Relaxed structures from a DFT study of these cases:
- H2 adsorbed on a full inhibitor layer of (diethylamino)trimethylsilane (bound by SiMe3(NEt2) + H* → SiC3H9* + C4H11N; 0.7 per nm²) on methylated amorphous SiO2 (a model of SiOCH), with 2.8 Si-CH3 and 1.4 OH per nm²
- the reaction C3H9Si* + H2 → C3H10Si + H* at a full inhibitor layer of (diethylamino)trimethylsilane (bound by SiMe3(NEt2) + H* → SiC3H9* + C4H11N; 0.7 per nm²) on methylated amorphous SiO2 (a model of SiOCH), with 2.8 Si-CH3 and 1.4 OH per nm²

They can include metastable forms and reference structures, such as a clean host or a free molecule. Learned potentials proposed many of the starting structures, and made any amorphous part.

A slab (C7H28O56Si30), relaxed in r2SCAN+rVV10 with the first 34 atoms held:
121
Lattice="12.0481 0 0 -0.1842 12.0409 0 0 0 30" pbc="T T F"
H 6.495 8.504 6
H 1.397 2.37 6.221
H 5.891 4.253 6.189
H 11.44 11.547 6.235
O 0.269 11.591 6.618
O 0.771 2.226 6.933
O 8.161 3.645 7.092
H 10.633 4.226 7.212
Si 6.606 3.958 7.436
Si 6.571 8.685 7.449
Si 0.771 0.764 7.654
O 7.192 10.182 7.744
H 2.94 4.14 7.884
Si 9.444 3.98 8.027
O 5.941 2.668 8.148
O 7.549 7.546 8.092
O 5.076 8.57 8.086
O 2.237 0.405 8.21
O 6.488 5.182 8.481
O 9.145 0.083 8.704
O 11.695 0.874 8.784
O 9.067 5.368 8.81
O 3.884 10.753 8.875
O 9.703 2.679 8.951
Si 7.654 6.183 8.968
Si 7.948 10.878 9.001
Si 3.326 0.06 9.346
Si 10.2 1.178 9.301
Si 4.285 9.267 9.312
O 8.806 9.659 9.647
O 2.968 8.441 9.835
O 6.863 11.426 10.101
O 5.329 9.28 10.562
O 2.308 11.819 10.685
Si 3.017 4.299 9.331
O 3.01 5.893 9.471
O 4.473 1.164 9.662
Si 5.367 2.514 9.67
O 4.386 3.747 9.989
O 1.804 3.598 10.15
O 7.305 6.461 10.517
Si 2.847 7.025 10.582
O 6.533 2.623 10.815
O 10.325 1.088 10.903
Si 9.201 9.479 11.212
O 1.405 6.795 11.292
O 11.725 3.266 11.532
O 10.681 10.023 11.475
O 4.132 7.034 11.586
Si 1.296 3.317 11.664
O 9.018 7.966 11.718
Si 7.094 11.467 11.715
Si 10.467 2.338 11.921
O 9.039 3.158 11.864
Si 4.967 8.402 11.918
Si 7.581 2.409 12.039
Si 7.673 7.09 11.952
Si 2.002 0.295 12.131
O 7.94 0.844 12.063
O 8.174 10.348 12.096
O 1.962 1.93 12.212
O 0.312 11.832 12.326
O 6.407 7.963 12.516
O 1.683 4.575 12.642
O 5.864 11.272 12.745
Si 1.155 6.122 12.754
Si 11.432 10.605 12.779
O 3.977 9.252 12.869
O 8.001 5.964 13.037
O 0.273 9.356 13.288
O 2.731 11.618 13.261
O 10.763 1.826 13.409
O 11.696 6.128 13.362
O 7.086 2.75 13.547
O 1.928 7.17 13.744
H 9.221 3.89 13.751
O 10.396 11.239 13.871
Si 3.353 10.284 13.957
Si 1.133 8.479 14.346
Si 5.966 11.242 14.411
Si 10.343 0.703 14.494
O 9.172 4.284 14.632
Si 8.501 5.775 14.578
H 7.075 9.108 14.639
O 8.796 1.005 14.849
H 8.275 10.387 14.762
O 6.244 0.718 14.942
Si 7.397 1.855 14.915
Si 11.299 6.483 14.941
O 2.263 9.499 14.881
O 4.527 10.721 14.95
O 9.708 6.814 14.96
C 7.263 10.105 15.039
H 6.23 5.465 15.436
O 0.058 7.859 15.386
C 7.099 6.054 15.731
H 6.816 7.108 15.701
O 11.278 0.883 15.776
H 11.443 4.165 15.755
H 0.874 5.086 16.1
C 11.83 5.133 16.072
H 7.192 10.056 16.128
C 7.257 2.765 16.502
H 6.345 3.361 16.544
H 8.112 3.404 16.7
H 7.356 5.809 16.762
H 10.476 10.063 16.818
H 1.363 11.089 16.758
H 11.484 5.329 17.089
H 1.913 0.712 17.216
Si 11.529 0.295 17.306
H 7.189 2.01 17.29
H 9.197 11.118 17.429
C 1.094 11.894 17.446
C 10.25 10.848 17.545
H 11.697 2.541 18.317
H 10.031 1.959 18.354
C 11.074 1.66 18.487
H 10.373 10.42 18.543
H 1.34 11.559 18.457
H 11.204 1.353 19.527

A slab (C7H30O56Si30), relaxed in r2SCAN+rVV10 with the first 34 atoms held:
123
Lattice="12.0481 0 0 -0.1842 12.0409 0 0 0 30" pbc="T T F"
H 6.495 8.504 6
H 1.397 2.37 6.221
H 5.891 4.253 6.189
H 11.44 11.547 6.235
O 0.269 11.591 6.618
O 0.771 2.226 6.933
O 8.161 3.645 7.092
H 10.633 4.226 7.212
Si 6.606 3.958 7.436
Si 6.571 8.685 7.449
Si 0.771 0.764 7.654
O 7.192 10.182 7.744
H 2.94 4.14 7.884
Si 9.444 3.98 8.027
O 5.941 2.668 8.148
O 7.549 7.546 8.092
O 5.076 8.57 8.086
O 2.237 0.405 8.21
O 6.488 5.182 8.481
O 9.145 0.083 8.704
O 11.695 0.874 8.784
O 9.067 5.368 8.81
O 3.884 10.753 8.875
O 9.703 2.679 8.951
Si 7.654 6.183 8.968
Si 7.948 10.878 9.001
Si 3.326 0.06 9.346
Si 10.2 1.178 9.301
Si 4.285 9.267 9.312
O 8.806 9.659 9.647
O 2.968 8.441 9.835
O 6.863 11.426 10.101
O 5.329 9.28 10.562
O 2.308 11.819 10.685
Si 3.016 4.3 9.33
O 3.013 5.895 9.471
O 4.473 1.164 9.662
Si 5.367 2.514 9.67
O 4.384 3.745 9.99
O 1.801 3.604 10.148
O 7.305 6.462 10.517
Si 2.847 7.025 10.582
O 6.534 2.625 10.814
O 10.326 1.089 10.903
Si 9.202 9.48 11.212
O 1.405 6.795 11.293
O 11.726 3.267 11.535
O 10.682 10.026 11.473
O 4.131 7.035 11.587
Si 1.297 3.319 11.662
O 9.018 7.967 11.719
Si 7.094 11.467 11.715
Si 10.468 2.337 11.923
O 9.04 3.157 11.868
Si 4.967 8.404 11.919
Si 7.581 2.41 12.038
Si 7.673 7.092 11.951
Si 2.004 0.297 12.13
O 7.94 0.845 12.062
O 8.175 10.349 12.096
O 1.966 1.931 12.201
O 0.314 11.834 12.33
O 6.407 7.965 12.516
O 1.685 4.576 12.642
O 5.864 11.273 12.745
Si 1.156 6.121 12.756
Si 11.434 10.606 12.778
O 3.977 9.255 12.869
O 8 5.965 13.037
O 0.275 9.355 13.283
O 2.734 11.622 13.26
O 10.768 1.823 13.411
O 11.697 6.127 13.365
O 7.083 2.75 13.545
H 9.22 3.892 13.748
O 1.929 7.171 13.745
O 10.397 11.237 13.87
Si 3.352 10.287 13.957
Si 1.134 8.481 14.344
Si 5.965 11.244 14.411
Si 10.341 0.7 14.493
O 9.171 4.285 14.63
Si 8.501 5.776 14.577
H 7.073 9.11 14.643
O 8.793 1.006 14.844
H 8.274 10.389 14.755
O 6.242 0.72 14.943
Si 7.395 1.857 14.913
Si 11.299 6.487 14.942
O 2.263 9.501 14.879
O 9.708 6.816 14.958
C 7.263 10.108 15.039
O 4.527 10.722 14.95
H 2.189 2.462 15.2
H 1.478 2.255 15.271
H 6.232 5.462 15.438
O 0.058 7.863 15.384
C 7.099 6.055 15.73
H 6.812 7.108 15.696
O 11.269 0.875 15.782
H 11.415 4.179 15.787
H 0.868 5.073 16.09
C 11.826 5.143 16.082
H 7.199 10.064 16.128
C 7.257 2.767 16.501
H 6.342 3.358 16.546
H 8.109 3.411 16.697
H 7.356 5.816 16.763
H 1.091 10.83 16.876
H 10.112 10.227 16.982
H 11.503 5.362 17.103
H 1.875 0.409 17.224
Si 11.456 0.345 17.342
H 7.195 2.012 17.29
H 8.98 11.465 17.538
C 0.943 11.707 17.51
C 9.992 11.071 17.667
H 11.926 2.608 18.207
H 10.202 2.245 18.308
C 11.201 1.824 18.443
H 1.148 11.408 18.541
H 10.07 10.683 18.685
H 11.317 1.566 19.498

A slab (C7H30O56Si30), relaxed in r2SCAN+rVV10 with the first 34 atoms held:
123
Lattice="12.0481 0 0 -0.1842 12.0409 0 0 0 30" pbc="T T F"
H 6.495 8.504 6
H 1.397 2.37 6.221
H 5.891 4.253 6.189
H 11.44 11.547 6.235
O 0.269 11.591 6.618
O 0.771 2.226 6.933
O 8.161 3.645 7.092
H 10.633 4.226 7.212
Si 6.606 3.958 7.436
Si 6.571 8.685 7.449
Si 0.771 0.764 7.654
O 7.192 10.182 7.744
H 2.94 4.14 7.884
Si 9.444 3.98 8.027
O 5.941 2.668 8.148
O 7.549 7.546 8.092
O 5.076 8.57 8.086
O 2.237 0.405 8.21
O 6.488 5.182 8.481
O 9.145 0.083 8.704
O 11.695 0.874 8.784
O 9.067 5.368 8.81
O 3.884 10.753 8.875
O 9.703 2.679 8.951
Si 7.654 6.183 8.968
Si 7.948 10.878 9.001
Si 3.326 0.06 9.346
Si 10.2 1.178 9.301
Si 4.285 9.267 9.312
O 8.806 9.659 9.647
O 2.968 8.441 9.835
O 6.863 11.426 10.101
O 5.329 9.28 10.562
O 2.308 11.819 10.685
Si 3.017 4.299 9.331
O 3.01 5.893 9.471
O 4.472 1.164 9.662
Si 5.367 2.514 9.67
O 4.386 3.747 9.989
O 1.804 3.597 10.149
O 7.307 6.461 10.518
Si 2.847 7.025 10.582
O 6.533 2.623 10.815
O 10.324 1.088 10.902
Si 9.202 9.48 11.212
O 1.404 6.796 11.291
O 11.724 3.267 11.531
O 10.681 10.025 11.474
O 4.132 7.034 11.585
Si 1.295 3.317 11.664
O 9.02 7.967 11.719
Si 7.094 11.467 11.715
Si 10.466 2.338 11.92
O 9.038 3.159 11.864
Si 4.968 8.402 11.919
Si 7.58 2.409 12.038
Si 7.676 7.09 11.953
Si 2.003 0.296 12.131
O 7.939 0.845 12.062
O 8.175 10.348 12.097
O 1.962 1.93 12.213
O 0.313 11.833 12.327
O 6.408 7.961 12.516
O 1.68 4.577 12.642
O 5.865 11.272 12.745
Si 1.152 6.123 12.753
Si 11.432 10.606 12.779
O 3.978 9.252 12.869
O 8.009 5.967 13.039
O 0.272 9.357 13.288
O 2.732 11.619 13.261
O 10.763 1.825 13.407
O 11.692 6.13 13.36
O 7.082 2.75 13.545
H 9.22 3.887 13.743
O 1.926 7.171 13.743
O 10.395 11.241 13.871
Si 3.353 10.284 13.957
Si 1.133 8.48 14.346
Si 5.966 11.244 14.411
Si 10.342 0.705 14.492
O 9.172 4.275 14.627
Si 8.503 5.768 14.58
H 7.07 9.108 14.651
O 8.794 1.006 14.848
H 8.275 10.385 14.759
O 6.243 0.72 14.942
Si 7.395 1.857 14.914
Si 11.305 6.48 14.943
O 2.263 9.501 14.881
O 4.527 10.722 14.95
O 9.712 6.799 14.978
C 7.263 10.108 15.042
H 6.226 5.459 15.418
O 0.058 7.86 15.386
C 7.094 6.043 15.726
H 6.815 7.099 15.701
O 11.276 0.886 15.774
H 11.385 4.182 15.825
H 0.896 5.013 15.983
C 11.86 5.132 16.066
H 7.197 10.067 16.132
C 7.254 2.764 16.503
H 6.34 3.356 16.548
H 8.107 3.407 16.704
H 7.34 5.79 16.758
H 10.555 10.06 16.821
H 1.407 11.174 16.773
H 11.639 5.384 17.105
H 1.905 0.812 17.213
Si 11.536 0.318 17.308
H 7.191 2.006 17.288
H 9.245 11.069 17.446
C 1.115 11.976 17.455
C 10.308 10.835 17.552
H 9.975 1.938 18.328
H 11.619 2.578 18.303
C 11.026 1.676 18.475
H 9.415 5.461 18.453
H 10.454 10.408 18.547
H 1.375 11.66 18.468
H 9.124 4.979 18.937
H 11.156 1.384 19.52

A slab (C7H28O56Si30), relaxed in r2SCAN+rVV10 with the first 34 atoms held:
121
Lattice="12.0481 0 0 -0.1842 12.0409 0 0 0 30" pbc="T T F"
H 6.495 8.504 6
H 1.397 2.37 6.221
H 5.891 4.253 6.189
H 11.44 11.547 6.235
O 0.269 11.591 6.618
O 0.771 2.226 6.933
O 8.161 3.645 7.092
H 10.633 4.226 7.212
Si 6.606 3.958 7.436
Si 6.571 8.685 7.449
Si 0.771 0.764 7.654
O 7.192 10.182 7.744
H 2.94 4.14 7.884
Si 9.444 3.98 8.027
O 5.941 2.668 8.148
O 7.549 7.546 8.092
O 5.076 8.57 8.086
O 2.237 0.405 8.21
O 6.488 5.182 8.481
O 9.145 0.083 8.704
O 11.695 0.874 8.784
O 9.067 5.368 8.81
O 3.884 10.753 8.875
O 9.703 2.679 8.951
Si 7.654 6.183 8.968
Si 7.948 10.878 9.001
Si 3.326 0.06 9.346
Si 10.2 1.178 9.301
Si 4.285 9.267 9.312
O 8.806 9.659 9.647
O 2.968 8.441 9.835
O 6.863 11.426 10.101
O 5.329 9.28 10.562
O 2.308 11.819 10.685
Si 3.017 4.299 9.331
O 3.011 5.893 9.471
O 4.473 1.164 9.662
Si 5.367 2.514 9.67
O 4.386 3.747 9.989
O 1.805 3.598 10.15
O 7.305 6.461 10.517
Si 2.847 7.024 10.581
O 6.534 2.623 10.815
O 10.325 1.088 10.903
Si 9.201 9.48 11.212
O 1.405 6.795 11.292
O 11.725 3.266 11.531
O 10.681 10.025 11.475
O 4.132 7.034 11.586
Si 1.296 3.317 11.663
O 9.017 7.966 11.718
Si 7.094 11.467 11.715
Si 10.466 2.338 11.921
O 9.038 3.158 11.865
Si 4.967 8.403 11.918
Si 7.581 2.41 12.038
Si 7.673 7.09 11.952
Si 2.003 0.296 12.131
O 7.939 0.845 12.063
O 8.174 10.348 12.096
O 1.962 1.93 12.212
O 0.313 11.831 12.327
O 6.407 7.963 12.516
O 1.682 4.575 12.642
O 5.864 11.272 12.745
Si 1.154 6.122 12.753
Si 11.432 10.606 12.78
O 3.977 9.253 12.869
O 8.002 5.964 13.037
O 0.272 9.356 13.288
O 2.733 11.619 13.261
O 10.764 1.826 13.408
O 11.695 6.129 13.361
O 7.084 2.751 13.546
O 1.928 7.171 13.743
H 9.22 3.889 13.752
O 10.397 11.241 13.873
Si 3.353 10.284 13.957
Si 1.133 8.479 14.345
Si 5.966 11.243 14.41
Si 10.342 0.706 14.494
O 9.171 4.283 14.633
Si 8.501 5.775 14.578
H 7.08 9.11 14.64
O 8.795 1.009 14.847
H 8.276 10.394 14.757
O 6.243 0.719 14.942
Si 7.395 1.857 14.914
Si 11.299 6.483 14.94
O 2.264 9.497 14.88
O 4.528 10.72 14.95
O 9.709 6.812 14.961
C 7.265 10.109 15.038
H 6.233 5.458 15.44
O 0.059 7.858 15.386
C 7.098 6.055 15.729
H 6.807 7.107 15.689
O 11.274 0.886 15.779
H 11.444 4.165 15.751
H 0.876 5.083 16.095
C 11.833 5.132 16.069
H 7.199 10.062 16.128
C 7.253 2.766 16.502
H 6.336 3.355 16.545
H 8.103 3.413 16.698
H 7.355 5.822 16.763
H 1.157 10.89 16.837
H 10.188 10.212 16.967
H 11.488 5.325 17.088
H 1.901 0.485 17.174
Si 11.489 0.354 17.332
H 7.192 2.012 17.29
H 9.039 11.423 17.547
C 0.996 11.762 17.474
C 10.059 11.047 17.661
H 11.915 2.618 18.215
H 10.2 2.216 18.325
C 11.21 1.817 18.448
H 1.228 11.469 18.501
H 10.156 10.653 18.676
H 11.34 1.551 19.5
